Relaxed point defects in Hf3O3N2 (Cmcm)

Each is one defect in a periodic cell, named by the atoms that it adds and removes. Nearby atoms may have rearranged, and its site needn't be the most stable one. Unless it was free, the lattice is the bulk crystal's, which may come from another functional.

Sc in place of one Hf atom (Hf29N20O30Sc, charge +1), loosely relaxed in r2SCAN:
80
Lattice="0 -10.5097 0 0 0 10.5352 -10.0787 -5.2548 0" pbc="T T T"
Hf -8.108 -12.027 0.626
Hf -4.057 -12.025 0.603
Hf -10.068 -6.774 0.598
Hf -6.041 -6.762 0.578
Hf -2.003 -6.759 0.571
N -8.047 -7.366 0.821
N -4.026 -7.346 0.798
N -2.027 -2.068 0.81
N -6.092 -12.607 0.881
N -0.021 -7.389 0.883
O -8.052 -10.057 1.222
O -4.013 -10.036 1.186
O -6.061 -4.8 1.237
O -2.041 -4.786 1.199
O -0.096 -10.06 1.254
Hf -8.078 -8.528 2.624
Hf -4.07 -8.5 2.583
O -10.075 -7.868 2.612
O -6.061 -7.87 2.612
O -2.066 -7.806 2.62
Hf -2.025 -3.18 2.603
O -4.062 -2.603 2.641
Hf -0.102 -8.598 2.704
Hf -6.077 -3.226 2.655
O -8.203 -13.105 2.808
O -9.918 -15.384 4.036
O -4.056 -10.034 4.014
O -1.974 -4.692 4.005
O -8.146 -10.112 4.061
O -6.029 -4.783 4.061
N -6.067 -12.563 4.449
N -8.067 -7.408 4.437
N -4.108 -7.342 4.414
N -2.018 -2.056 4.421
Hf -2.225 -6.594 4.53
Hf -6.109 -6.754 4.641
Hf -8.028 -12.082 4.742
Hf -4.021 -11.993 4.668
Hf -10.072 -6.787 4.662
N -0.392 -7.558 4.771
Hf -4.091 -8.967 5.816
N -1.592 -8.173 5.761
Hf -8.086 -9.041 5.859
Hf -6.004 -3.754 5.898
Hf -2.022 -3.694 5.882
Sc -9.853 -14.454 6.011
N -7.966 -13.663 6.135
N -6.031 -8.464 6.077
N 0 -3.228 6.121
N -4.031 -3.099 6.097
O -2.227 -5.654 6.432
O -8.033 -10.985 6.525
O -3.97 -10.915 6.476
O -6.068 -5.736 6.472
O -0.014 -0.593 6.513
O -3.891 -7.933 7.715
Hf -1.891 -7.185 7.839
O -6.022 -13.161 7.939
Hf -8.034 -12.53 7.941
Hf -4.025 -12.5 7.913
O -8.027 -7.912 7.894
Hf -10.057 -7.321 7.915
Hf -6.022 -7.287 7.88
O -2.018 -2.653 7.912
O -10.029 -13.152 7.964
O -4.042 -10.965 9.315
O -10.052 -5.722 9.329
O -6.025 -5.715 9.297
O -1.921 -5.696 9.26
O -8.072 -10.984 9.354
N -2.005 -8.371 9.641
N -8.062 -13.681 9.744
N -10.062 -8.437 9.727
N -5.998 -8.414 9.654
N -4.038 -3.142 9.719
Hf -8.038 -9 9.931
Hf -3.987 -8.996 9.904
Hf -0.007 -8.999 9.944
Hf -2.015 -3.727 9.931
Hf -6.052 -3.748 9.955

Sc in place of one Hf atom (Hf29N20O30Sc, charge +3), loosely relaxed in r2SCAN:
80
Lattice="0 -10.5097 0 0 0 10.5352 -10.0787 -5.2548 0" pbc="T T T"
Hf -8.095 -12.012 0.592
Hf -4.065 -12.023 0.607
Hf -10.053 -6.8 0.571
Hf -6.031 -6.763 0.596
Hf -2.002 -6.752 0.636
N -8.036 -7.366 0.813
N -4.005 -7.349 0.849
N -2.025 -2.057 0.8
N -6.103 -12.616 0.867
N -0.007 -7.401 0.857
O -8.05 -10.059 1.209
O -0.033 -10.068 1.207
O -4.024 -10.04 1.213
O -6.056 -4.8 1.229
O -2.017 -4.778 1.219
Hf -0.033 -8.657 2.565
Hf -8.076 -8.527 2.608
Hf -4.077 -8.523 2.607
O -10.073 -7.854 2.603
O -6.054 -7.877 2.628
Hf -6.032 -3.25 2.623
Hf -2.02 -3.161 2.591
O -4.048 -2.589 2.622
O -2.003 -7.812 2.692
O -8.191 -13.116 2.829
O -9.941 -15.338 4.049
O -8.15 -10.101 4.038
O -2.105 -4.674 4.001
O -4.031 -10.027 4.053
O -5.999 -4.784 4.063
N -5.995 -12.56 4.427
N -8.078 -7.402 4.427
N -2.005 -2.066 4.431
N -4.128 -7.373 4.464
Hf -2.334 -6.531 4.517
Hf -10.074 -6.787 4.643
Hf -6.142 -6.742 4.637
Hf -7.87 -12.046 4.679
Hf -3.98 -11.981 4.676
N -0.576 -7.658 4.875
N -1.434 -8.153 5.694
Hf -8.121 -9.045 5.852
Hf -4.229 -8.989 5.876
Hf -5.973 -3.765 5.907
Hf -2.029 -3.692 5.899
Sc -9.735 -14.525 6.018
N -7.945 -13.616 6.078
N -6.097 -8.458 6.097
N -0.016 -3.224 6.109
N -4.023 -3.102 6.107
O -2.171 -5.709 6.417
O -8.024 -10.979 6.491
O -3.983 -10.922 6.497
O -10.048 -5.869 6.506
O -6.102 -5.731 6.473
O -3.897 -7.92 7.705
O -6.031 -13.16 7.923
Hf -8.032 -12.503 7.912
Hf -4.03 -12.499 7.928
O -8.043 -7.916 7.909
O -0.003 -7.88 7.9
Hf -10.068 -7.336 7.921
Hf -6.063 -7.265 7.909
O -2.024 -2.671 7.917
Hf -1.951 -7.136 7.986
O -8.066 -10.977 9.327
O -4.045 -10.958 9.326
O -10.066 -5.723 9.308
O -6.029 -5.716 9.305
O -1.975 -5.691 9.308
N -8.076 -13.673 9.694
N -10.065 -8.445 9.732
N -5.989 -8.404 9.667
N -2.015 -8.361 9.674
N -4.05 -3.141 9.726
Hf -10.076 -14.256 9.882
Hf -8.032 -9 9.924
Hf -4.003 -9.007 9.938
Hf -6.061 -3.749 9.934
Hf -2.029 -3.703 9.951

Sc in place of one Hf atom (Hf29N20O30Sc, charge +2, atomic moments summing to 0.7 μB), loosely relaxed in r2SCAN:
80
Lattice="0 -10.5097 0 0 0 10.5352 -10.0787 -5.2548 0" pbc="T T T"
Hf -8.097 -12.024 0.616
Hf -4.056 -12.028 0.605
Hf -10.057 -6.788 0.589
Hf -6.034 -6.766 0.588
Hf -2.002 -6.761 0.598
N -8.038 -7.369 0.82
N -4.015 -7.352 0.819
N -2.022 -2.068 0.805
N -6.092 -12.614 0.878
N -0.012 -7.398 0.877
O -8.049 -10.061 1.219
O -0.068 -10.062 1.245
O -4.012 -10.042 1.196
O -6.053 -4.804 1.236
O -2.031 -4.788 1.204
Hf -0.074 -8.629 2.642
Hf -8.075 -8.532 2.619
Hf -4.072 -8.517 2.593
O -10.071 -7.862 2.61
O -6.056 -7.876 2.621
O -2.042 -7.813 2.648
Hf -6.051 -3.24 2.64
Hf -2.017 -3.175 2.598
O -4.05 -2.601 2.633
O -8.197 -13.114 2.823
O -4.047 -10.037 4.031
O -2.015 -4.687 4.003
O -9.917 -15.362 4.052
O -8.146 -10.113 4.054
O -6.007 -4.786 4.063
N -6.028 -12.565 4.439
N -8.071 -7.409 4.436
N -4.119 -7.366 4.44
N -2.008 -2.063 4.425
Hf -2.28 -6.567 4.514
Hf -6.125 -6.749 4.638
Hf -7.937 -12.074 4.714
Hf -3.996 -11.991 4.672
Hf -10.07 -6.787 4.657
N -0.485 -7.602 4.841
N -1.472 -8.142 5.702
Hf -4.173 -8.982 5.847
Hf -8.106 -9.049 5.858
Hf -5.982 -3.766 5.905
Hf -2.022 -3.698 5.891
Sc -9.785 -14.487 6.026
N -7.944 -13.644 6.115
N -6.066 -8.467 6.089
N -0.006 -3.229 6.119
N -4.022 -3.103 6.102
O -2.214 -5.684 6.421
O -8.025 -10.987 6.513
O -3.974 -10.923 6.487
O -10.077 -5.858 6.515
O -6.082 -5.739 6.473
O -3.888 -7.933 7.703
O -6.019 -13.165 7.937
O -10.041 -13.145 7.945
Hf -8.024 -12.52 7.935
Hf -4.023 -12.503 7.922
O -8.033 -7.915 7.904
Hf -10.061 -7.33 7.919
Hf -6.041 -7.278 7.898
Hf -1.908 -7.166 7.905
O -2.017 -2.667 7.916
O -8.065 -10.984 9.347
O -4.04 -10.965 9.321
O -10.054 -5.723 9.326
O -6.024 -5.718 9.303
O -1.936 -5.702 9.272
N -8.063 -13.681 9.729
N -10.06 -8.441 9.733
N -5.991 -8.413 9.66
N -2.006 -8.368 9.651
N -4.038 -3.146 9.725
Hf -10.074 -14.255 9.92
Hf -8.033 -9.003 9.931
Hf -3.992 -9.005 9.918
Hf -6.051 -3.751 9.948
Hf -2.017 -3.721 9.941

Sc in place of one Hf atom (Hf59N40O60Sc, charge -1), relaxed in r2SCAN:
160
Lattice="8.063 10.5097 0 -8.063 0 -10.5352 -4.0315 10.5097 10.5352" pbc="T T T"
N -2.016 8.415 -9.705
O 0.002 10.966 -9.338
Hf -8.063 2.005 -7.872
O -6.04 2.635 -7.912
Hf -2.011 7.272 -7.9
O -4.029 7.9 -7.904
O -6.034 5.725 -6.485
O -2.013 5.714 -6.491
O 0.001 10.948 -6.537
O -4.03 10.968 -6.49
N -8.063 3.194 -6.133
N -4.024 3.159 -6.109
N -6.048 8.421 -6.103
N -2.017 8.41 -6.099
Hf -6.066 3.733 -5.858
Hf -2.02 3.742 -5.869
Hf -4.03 9.002 -5.867
Hf 0 9.032 -5.858
Hf -1.998 14.243 -5.859
Hf -4.041 1.518 -4.664
Hf -6.043 6.767 -4.671
Hf -2.01 6.764 -4.669
Hf -4.022 12.028 -4.667
Sc 0 12.006 -4.663
N -2.01 2.103 -4.435
N 0.001 7.327 -4.432
N -8.062 7.357 -4.438
N -4.03 7.353 -4.435
N -2.043 12.633 -4.437
N 2.042 12.633 -4.436
O -6.058 4.81 -4.043
O -2.022 4.795 -4.049
O -4.032 10.049 -4.047
O -0.001 10.015 -4.046
O 4.031 10.047 -4.048
O -2.006 15.32 -4.044
Hf -2.002 13.747 -2.65
O -4.023 2.61 -2.624
Hf -2.018 3.24 -2.632
O -10.078 7.869 -2.634
O -6.048 7.869 -2.632
O -2.018 7.862 -2.633
O 2.017 7.862 -2.634
Hf -8.062 8.496 -2.636
Hf -4.03 8.495 -2.636
Hf 0 8.499 -2.65
Hf 4.03 8.494 -2.635
O -4.041 13.121 -2.624
O -0.001 13.163 -2.58
Hf 2.001 13.747 -2.649
Hf -6.045 13.75 -2.636
O -6.038 4.801 -1.213
O -2.011 4.797 -1.218
O 2.014 4.795 -1.22
O 4.033 10.049 -1.221
O -8.064 10.051 -1.221
O -4.034 10.05 -1.219
O -0.001 10.05 -1.215
O -6.05 15.308 -1.219
O -2.026 15.311 -1.214
N -2.012 2.097 -0.83
N -8.062 7.351 -0.834
N -4.03 7.353 -0.831
N 0.001 7.35 -0.823
N 4.031 7.351 -0.833
N -6.051 12.609 -0.832
N -2.023 12.605 -0.828
N 2.022 12.605 -0.827
N -4.032 17.86 -0.836
Hf 0.001 1.513 -0.599
Hf -6.045 6.765 -0.601
Hf -2.011 6.765 -0.6
Hf 2.013 6.765 -0.601
Hf -8.063 12.024 -0.599
Hf -4.033 12.024 -0.605
Hf 0 12.028 -0.616
Hf 4.032 12.024 -0.603
Hf -6.048 17.278 -0.6
Hf -2.017 17.275 -0.6
Hf -2.009 3.74 0.606
Hf 2.01 3.741 0.606
Hf -8.062 8.998 0.598
Hf -4.031 8.999 0.599
Hf 0 9.002 0.598
Hf 4.03 8.999 0.599
Hf -6.05 14.253 0.6
Hf -2.017 14.254 0.593
Hf 2.018 14.252 0.595
Hf -4.031 19.513 0.599
N 0.002 3.157 0.824
N -6.047 8.415 0.833
N -2.017 8.414 0.832
N 2.016 8.413 0.831
N -8.063 13.668 0.831
N -4.034 13.669 0.831
N -0.002 13.672 0.828
N 4.033 13.668 0.83
N -2.014 18.926 0.831
O -2.014 5.715 1.221
O 2.017 5.714 1.22
O -8.059 10.967 1.216
O -4.032 10.969 1.219
O -0.001 10.971 1.219
O 4.029 10.967 1.216
O -6.046 16.224 1.217
O -2.016 16.226 1.219
O 2.017 16.227 1.222
Hf -6.05 7.272 2.633
Hf -2.015 7.269 2.636
Hf 2.019 7.27 2.637
O -4.033 7.899 2.633
O 0.001 7.897 2.636
Hf -8.066 12.525 2.637
Hf -4.032 12.526 2.631
Hf 0 12.526 2.626
Hf 4.034 12.525 2.634
O 6.041 13.143 2.622
O -6.044 13.153 2.629
O -2.016 13.153 2.632
O 2.012 13.152 2.629
Hf -2.021 17.782 2.634
O -4.031 18.402 2.621
O -0.001 18.41 2.631
O -8.063 10.967 4.046
O -4.032 10.971 4.047
O 0.001 10.971 4.047
O -2.016 16.223 4.045
O 2.012 16.227 4.047
O -2.027 5.725 4.05
N -6.047 8.415 4.434
N -2.016 8.422 4.432
N -4.029 13.668 4.433
N -0.002 13.667 4.431
N 4.023 13.67 4.425
N -2.014 18.919 4.437
Hf -4.031 9.001 4.666
Hf 0.001 9.002 4.665
Hf -2.015 14.252 4.665
Hf 2.018 14.252 4.663
Hf -0.003 19.511 4.669
Hf -2.016 6.767 5.863
Hf -4.033 12.025 5.868
Hf 0.002 12.025 5.865
Hf -2.019 17.274 5.866
Hf 2.013 17.278 5.866
N -2.015 12.608 6.099
N 2.01 12.615 6.099
N 0.001 17.861 6.1
N 4.03 17.864 6.097
O -4.032 10.052 6.485
O 0.001 10.054 6.487
O -2.011 15.302 6.485
O 2.016 15.309 6.485
O -4.029 13.125 7.898
O -0.001 13.121 7.901
Hf -2.015 13.75 7.903
O 2.016 18.377 7.9
Hf 4.033 19.005 7.9
O -4.031 10.049 9.306
N -2.013 12.607 9.702

Sn in place of one N atom (Hf30N19O30Sn, charge -1), loosely relaxed in r2SCAN:
80
Lattice="0 -10.5097 0 0 0 10.5352 -10.0787 -5.2548 0" pbc="T T T"
Hf -4.017 -12.055 0.608
Hf -6.062 -6.8 0.607
Hf -0.001 -1.559 0.59
Hf -8.021 -12.048 0.669
Hf -2.054 -6.796 0.666
N -6.048 -12.624 0.824
N -8.067 -7.398 0.819
N -4.031 -7.371 0.821
N -2.013 -2.145 0.818
O -7.727 -10.029 1.122
O -2.352 -4.775 1.123
O -10.069 -15.364 1.155
O -4.068 -10.089 1.186
O -6.007 -4.832 1.187
O -8.034 -13.407 2.518
Hf -0.004 -8.566 2.514
O -2.044 -8.163 2.51
Sn -10.077 -10.954 2.646
Hf -8.097 -8.571 2.642
Hf -4.056 -8.569 2.608
O -6.058 -7.844 2.614
Hf -6.029 -3.312 2.61
Hf -1.984 -3.325 2.645
O -4.015 -2.591 2.612
O 0 -2.43 2.622
O -10.076 -15.284 4.023
O -4.036 -10.084 4.041
O -6.036 -4.827 4.043
O -7.545 -9.984 4.164
O -2.528 -4.734 4.163
N -6.049 -12.643 4.386
N -8.062 -7.366 4.431
N -4.029 -7.391 4.386
N -0.003 -7.261 4.386
N -2.016 -2.113 4.433
Hf -8.007 -11.956 4.631
Hf -4.036 -12.046 4.631
Hf -6.04 -6.788 4.632
Hf -2.071 -6.705 4.639
Hf 0 -1.517 4.651
Hf -10.077 -14.237 5.799
Hf -4.008 -9.001 5.844
Hf -6.071 -3.743 5.845
Hf -7.999 -8.972 5.888
Hf -2.078 -3.718 5.888
N -8.073 -13.644 6.067
N -10.077 -8.427 6.075
N -5.999 -8.382 6.12
N -2.007 -8.389 6.069
N -4.078 -3.129 6.119
O -8.121 -10.962 6.481
O -4.043 -10.96 6.467
O -6.038 -5.704 6.468
O -1.963 -5.708 6.485
O -0.002 -0.44 6.47
O -6.087 -13.134 7.904
Hf -8.092 -12.521 7.903
Hf -4.061 -12.502 7.894
O -8.04 -7.879 7.884
O -3.993 -7.881 7.908
O 0 -7.949 7.887
Hf -1.984 -7.268 7.905
Hf -6.013 -7.247 7.895
O -2.038 -2.625 7.883
Hf 0.001 -2.049 7.876
O -8.139 -11 9.328
O -4.014 -10.967 9.307
O -6.073 -5.711 9.308
O -1.945 -5.746 9.33
O -0.013 -0.517 9.283
N -8.096 -13.671 9.722
N -6.018 -8.41 9.667
N -1.982 -8.415 9.724
N -4.062 -3.156 9.664
N 0.001 -3.217 9.672
Hf -10.077 -14.327 9.852
Hf -8.024 -9.015 9.902
Hf -4.015 -9.003 9.915
Hf -2.056 -3.759 9.904
Hf -6.064 -3.748 9.917

Sn in place of one N atom (Hf30N19O30Sn, charge +1), loosely relaxed in r2SCAN:
80
Lattice="0 -10.5097 0 0 0 10.5352 -10.0787 -5.2548 0" pbc="T T T"
Hf -7.986 -12.105 0.579
Hf -4.013 -12.061 0.592
Hf -6.067 -6.803 0.585
Hf -2.098 -6.848 0.571
Hf -0.003 -1.478 0.583
N -6.035 -12.638 0.809
N -8.079 -7.38 0.797
N -4.046 -7.385 0.806
N -2 -2.131 0.799
O -8.053 -10.087 1.211
O -4.039 -10.088 1.196
O -0.002 -10.018 1.172
O -6.03 -4.833 1.197
O -2.023 -4.84 1.207
Sn -10.066 -10.644 2.356
O -8.066 -13.177 2.56
Hf -4.057 -8.545 2.619
Hf -0.001 -8.481 2.584
Hf -8.139 -8.402 2.642
O -6.062 -7.886 2.615
O -2.008 -7.907 2.557
O -10.077 -7.424 2.641
Hf -6.023 -3.29 2.622
Hf -1.934 -3.162 2.642
O -4.011 -2.625 2.614
O -10.075 -15.235 4.038
O -8.008 -10.071 4.038
O -4.035 -10.086 4.034
O -6.033 -4.831 4.036
O -2.09 -4.816 4.044
N -6.044 -12.653 4.41
N -4.033 -7.4 4.409
N -8.064 -7.35 4.451
N 0 -7.312 4.477
N -2.011 -2.099 4.451
Hf -8.025 -12.051 4.705
Hf -4.036 -12.055 4.651
Hf -6.038 -6.799 4.654
Hf -2.053 -6.795 4.704
Hf -0.001 -1.453 4.669
Hf -8.06 -9.01 5.861
Hf -4.038 -9.04 5.857
Hf 0.001 -8.984 5.874
Hf -6.038 -3.783 5.859
Hf -2.021 -3.756 5.861
N -8.051 -13.686 6.103
N -6.041 -8.441 6.09
N -2.026 -8.432 6.101
N -4.036 -3.185 6.091
N 0.001 -3.166 6.077
O -8.036 -10.985 6.49
O -4.047 -11.002 6.473
O -6.034 -5.746 6.474
O -2.041 -5.732 6.49
O -0.002 -0.443 6.498
O -6.049 -13.19 7.904
Hf -4.034 -12.555 7.887
Hf -8.05 -12.542 7.9
O -8.061 -7.935 7.89
O -4.03 -7.938 7.904
O 0 -7.912 7.895
Hf -6.042 -7.301 7.886
Hf -2.025 -7.288 7.898
O -2.019 -2.68 7.892
Hf 0.001 -2.046 7.878
O -8.057 -11.006 9.326
O -4.02 -11.007 9.301
O -6.063 -5.75 9.299
O -2.031 -5.75 9.319
O -0.009 -0.487 9.277
N -8.077 -13.7 9.703
N -6.049 -8.45 9.688
N -2.003 -8.443 9.704
N -4.031 -3.196 9.689
N 0 -3.193 9.681
Hf 0 -9.054 9.84
Hf -8.068 -9.021 9.899
Hf -4.048 -9.049 9.902
Hf -6.032 -3.792 9.906
Hf -2.013 -3.767 9.9

Sn in place of one N atom (Hf30N19O30Sn, charge +3), loosely relaxed in r2SCAN:
80
Lattice="0 -10.5097 0 0 0 10.5352 -10.0787 -5.2548 0" pbc="T T T"
Hf -7.849 -12.066 0.555
Hf -3.981 -12.042 0.577
Hf -6.095 -6.788 0.575
Hf -2.23 -6.811 0.55
Hf 0.001 -1.513 0.591
N -5.983 -12.628 0.803
N -8.079 -7.388 0.803
N -4.094 -7.375 0.8
N -1.996 -2.134 0.805
O -0.005 -9.933 1.09
O -8.091 -10.091 1.211
O -4.049 -10.075 1.177
O -6.024 -4.821 1.178
O -1.996 -4.84 1.206
Sn -10.076 -10.729 2.273
O -8.085 -13.196 2.489
O -1.991 -7.922 2.503
Hf -4.054 -8.559 2.621
O -6.056 -7.886 2.616
O -10.074 -7.553 2.626
Hf -6.023 -3.305 2.623
O -4.016 -2.632 2.613
Hf -10.075 -13.867 2.683
Hf -8.078 -8.429 2.655
Hf -1.999 -3.183 2.653
O -10.068 -15.297 4.048
O -7.975 -10.075 4.031
O -4.027 -10.089 4.025
O -6.04 -4.834 4.028
O -2.122 -4.821 4.036
N -6.057 -12.659 4.397
N -10.073 -12.557 4.36
N -8.055 -7.365 4.449
N -4.022 -7.406 4.4
N -2.021 -2.112 4.445
Hf -4.047 -12.055 4.649
Hf -8.012 -12.042 4.701
Hf -6.028 -6.801 4.652
Hf -2.064 -6.792 4.691
Hf 0 -1.529 4.672
Hf -10.076 -14.274 5.889
Hf -4.028 -9.05 5.853
Hf -8.038 -9.017 5.859
Hf -6.047 -3.797 5.854
Hf -2.042 -3.765 5.858
N -8.069 -13.682 6.09
N -6.024 -8.445 6.088
N -2.004 -8.428 6.086
N -4.053 -3.189 6.087
N 0.001 -3.193 6.063
O -8.05 -10.993 6.483
O -4.051 -11.008 6.467
O -6.03 -5.753 6.468
O -2.024 -5.741 6.48
O -0.007 -0.463 6.488
O -10.077 -13.198 7.874
O -6.072 -13.208 7.915
Hf -4.04 -12.558 7.875
Hf -8.045 -12.527 7.885
O -8.056 -7.956 7.883
O -4.004 -7.956 7.913
Hf -6.035 -7.304 7.874
Hf -2.026 -7.272 7.88
O -2.023 -2.697 7.884
Hf 0.001 -2.083 7.85
O -10.067 -5.767 9.234
O -7.964 -10.987 9.306
O -3.978 -10.999 9.286
O -6.099 -5.744 9.285
O -2.113 -5.733 9.301
Hf -10.076 -14.4 9.723
N -6.043 -8.449 9.684
N -4.034 -3.193 9.685
N -0.001 -3.172 9.693
N -8.127 -13.649 9.764
N -1.949 -8.397 9.762
Hf -4.062 -9.055 9.885
Hf -8.06 -9.007 9.879
Hf -6.012 -3.802 9.888
Hf -2.019 -3.754 9.881

Sn in place of one N atom (Hf30N19O30Sn, atomic moments summing to 0.7 μB), loosely relaxed in r2SCAN:
80
Lattice="0 -10.5097 0 0 0 10.5352 -10.0787 -5.2548 0" pbc="T T T"
Hf -8.009 -12.075 0.629
Hf -4.018 -12.056 0.599
Hf -6.06 -6.798 0.593
Hf -2.073 -6.818 0.621
Hf -0.002 -1.52 0.578
N -6.043 -12.629 0.818
N -8.07 -7.378 0.803
N -4.037 -7.377 0.815
N -2.008 -2.13 0.806
O -4.058 -10.087 1.191
O -0.001 -10.07 1.158
O -7.889 -10.043 1.169
O -6.009 -4.832 1.19
O -2.197 -4.794 1.167
O -8.037 -13.339 2.544
Sn -10.063 -10.865 2.55
Hf 0 -8.529 2.529
O -2.037 -8.063 2.544
Hf -4.057 -8.56 2.613
Hf -8.114 -8.474 2.634
O -6.065 -7.854 2.614
O -10.077 -7.562 2.625
Hf -6.023 -3.306 2.614
Hf -1.958 -3.239 2.635
O -4.007 -2.601 2.613
O -10.077 -15.248 4.031
O -4.047 -10.086 4.039
O -6.021 -4.83 4.042
O -7.763 -10.023 4.104
O -2.321 -4.775 4.106
N -6.041 -12.65 4.4
N -4.038 -7.398 4.402
N -8.064 -7.35 4.44
N -0.003 -7.236 4.411
N -2.012 -2.102 4.44
Hf -4.032 -12.05 4.64
Hf -6.042 -6.792 4.645
Hf -8.003 -12.008 4.675
Hf -2.076 -6.756 4.679
Hf -0.001 -1.483 4.655
Hf 0.001 -8.984 5.831
Hf -8.03 -8.989 5.873
Hf -4.028 -9.022 5.853
Hf -6.051 -3.765 5.854
Hf -2.05 -3.737 5.873
N -8.065 -13.662 6.079
N -6.022 -8.414 6.105
N -2.015 -8.409 6.081
N -4.056 -3.159 6.104
N 0 -3.167 6.07
O -8.069 -10.975 6.492
O -4.043 -10.982 6.47
O -6.04 -5.725 6.473
O -2.013 -5.722 6.495
O -0.003 -0.433 6.48
O -6.068 -13.167 7.902
Hf -8.07 -12.532 7.906
Hf -4.044 -12.528 7.891
O -8.052 -7.9 7.884
O -4.012 -7.915 7.903
O 0 -7.93 7.888
Hf -6.032 -7.275 7.891
Hf -2.006 -7.279 7.905
O -2.029 -2.647 7.885
Hf 0 -2.047 7.876
O -8.099 -11.006 9.33
O -4.019 -10.985 9.303
O -1.988 -5.751 9.326
O -6.065 -5.729 9.302
O -0.009 -0.502 9.275
N -8.088 -13.685 9.714
N -6.034 -8.431 9.677
N -1.992 -8.428 9.715
N -4.047 -3.175 9.677
N 0 -3.205 9.673
Hf 0.001 -9.062 9.842
Hf -8.048 -9.019 9.906
Hf -4.031 -9.024 9.909
Hf -6.048 -3.768 9.911
Hf -2.034 -3.763 9.908

Sn in place of one N atom (Hf30N19O30Sn, charge +2, atomic moments summing to 0.6 μB), loosely relaxed in r2SCAN:
80
Lattice="0 -10.5097 0 0 0 10.5352 -10.0787 -5.2548 0" pbc="T T T"
Hf -7.922 -12.091 0.575
Hf -3.996 -12.052 0.592
Hf -6.079 -6.795 0.585
Hf -2.159 -6.835 0.572
Hf 0 -1.492 0.594
N -6.013 -12.631 0.81
N -8.078 -7.383 0.805
N -4.065 -7.378 0.808
N -1.997 -2.132 0.808
O -10.077 -15.236 1.143
O -8.06 -10.09 1.215
O -4.046 -10.081 1.191
O -6.025 -4.826 1.191
O -2.022 -4.839 1.21
Sn -10.071 -10.67 2.311
O -8.074 -13.187 2.533
O -1.998 -7.921 2.531
Hf -4.059 -8.552 2.625
Hf 0.001 -8.542 2.649
O -6.061 -7.887 2.621
O -10.075 -7.464 2.641
Hf -6.018 -3.297 2.627
O -4.009 -2.628 2.617
Hf -8.116 -8.413 2.654
Hf -1.957 -3.17 2.655
O -10.073 -15.258 4.048
O -7.998 -10.072 4.039
O -4.032 -10.087 4.035
O -6.034 -4.832 4.036
O -2.098 -4.818 4.045
N -6.049 -12.656 4.407
N -10.077 -12.562 4.432
N -4.025 -7.402 4.407
N -8.059 -7.354 4.455
N -2.014 -2.102 4.455
Hf -4.04 -12.054 4.655
Hf -8.016 -12.045 4.709
Hf -6.033 -6.8 4.656
Hf -2.06 -6.788 4.709
Hf -10.078 -6.74 4.678
Hf -10.076 -14.25 5.89
Hf -8.05 -9.011 5.865
Hf -4.033 -9.044 5.859
Hf -6.04 -3.789 5.861
Hf -2.028 -3.757 5.865
N -8.057 -13.682 6.101
N -10.077 -8.428 6.077
N -6.033 -8.442 6.092
N -2.016 -8.429 6.1
N -4.043 -3.186 6.093
O -8.041 -10.986 6.492
O -4.048 -11.003 6.474
O -6.03 -5.749 6.475
O -2.035 -5.733 6.492
O -0.001 -0.446 6.499
O -10.077 -13.181 7.893
O -6.057 -13.198 7.912
Hf -4.035 -12.555 7.885
Hf -8.045 -12.534 7.898
O -8.058 -7.943 7.892
O -4.019 -7.947 7.912
Hf -10.077 -7.315 7.872
Hf -6.038 -7.302 7.884
Hf -2.026 -7.281 7.897
O -2.019 -2.687 7.892
O -8.019 -10.998 9.323
O -4.001 -11.004 9.298
O -6.077 -5.748 9.297
O -2.062 -5.743 9.318
O -0.002 -0.491 9.264
N -8.091 -13.679 9.733
N -10.077 -8.435 9.692
N -6.046 -8.449 9.691
N -1.984 -8.424 9.733
N -4.031 -3.193 9.692
Hf -10.077 -14.349 9.797
Hf -4.056 -9.054 9.896
Hf -8.063 -9.015 9.895
Hf -6.019 -3.797 9.899
Hf -2.014 -3.761 9.896

Al in place of one Hf atom (AlHf29N20O30, charge +1), loosely relaxed in r2SCAN:
80
Lattice="0 -10.5097 0 0 0 10.5352 -10.0787 -5.2548 0" pbc="T T T"
Hf -8.083 -12.02 0.626
Hf -4.057 -12.034 0.6
Hf -10.073 -6.759 0.595
Hf -6.039 -6.769 0.59
Hf -2.024 -6.756 0.581
N -8.052 -7.361 0.829
N -4.033 -7.358 0.829
N -2.023 -2.078 0.822
N -6.074 -12.61 0.879
N -0.024 -7.356 0.874
O -8.064 -10.045 1.216
O -4.003 -10.048 1.2
O -6.06 -4.807 1.236
O -2.034 -4.781 1.192
O -0.074 -10.053 1.258
Hf -0.065 -8.554 2.647
Hf -8.083 -8.525 2.623
Hf -4.053 -8.523 2.615
O -6.05 -7.873 2.64
O -2.051 -7.835 2.643
Hf -2.03 -3.204 2.614
O -0.002 -2.596 2.629
O -8.164 -13.09 2.736
Hf -6.094 -3.237 2.661
O -4.066 -2.619 2.656
O -4.12 -10.076 4.023
O -1.977 -4.743 4.014
O -9.875 -15.33 4.053
O -8.179 -10.109 4.061
O -6.062 -4.811 4.055
N -8.066 -7.402 4.438
N -2.03 -2.07 4.429
N -6.107 -12.62 4.48
N -4.054 -7.401 4.486
Hf -6.095 -6.766 4.635
Hf -2.129 -6.663 4.581
Hf -8.115 -12.087 4.741
Hf -4.061 -12.04 4.664
N -0.188 -7.455 4.655
Hf -10.075 -6.775 4.65
Al -9.771 -14.553 5.734
N -1.204 -8.173 5.763
Hf -8.126 -9.041 5.856
Hf -4.201 -9.025 5.854
Hf -6.08 -3.766 5.906
Hf -2.039 -3.701 5.877
N -8.125 -13.748 6.145
N -6.088 -8.49 6.089
N -4.055 -3.152 6.097
N -0.019 -3.14 6.112
O -2.19 -5.687 6.437
O -8.064 -11.001 6.512
O -4.008 -10.965 6.482
O -6.071 -5.757 6.465
O -10.014 -5.676 6.466
O -3.895 -7.973 7.688
O -6.05 -13.196 7.905
Hf -8.076 -12.541 7.945
Hf -4.048 -12.528 7.905
O -8.046 -7.869 7.891
Hf -6.038 -7.282 7.893
Hf -10.067 -7.213 7.895
Hf -1.864 -7.176 7.872
O -2.021 -2.617 7.894
O -10.04 -12.94 8.187
O -8.03 -10.971 9.349
O -4.06 -10.977 9.317
O -6.018 -5.723 9.302
O -1.967 -5.693 9.268
O -0.002 -0.429 9.333
N -10.066 -8.391 9.687
N -6.008 -8.411 9.659
N -2.035 -8.375 9.663
N -4.036 -3.152 9.714
N -8.048 -13.684 9.762
Hf -8.054 -8.991 9.919
Hf -4 -9.013 9.919
Hf -0.008 -8.958 9.938
Hf -2.009 -3.714 9.924
Hf -6.054 -3.755 9.957
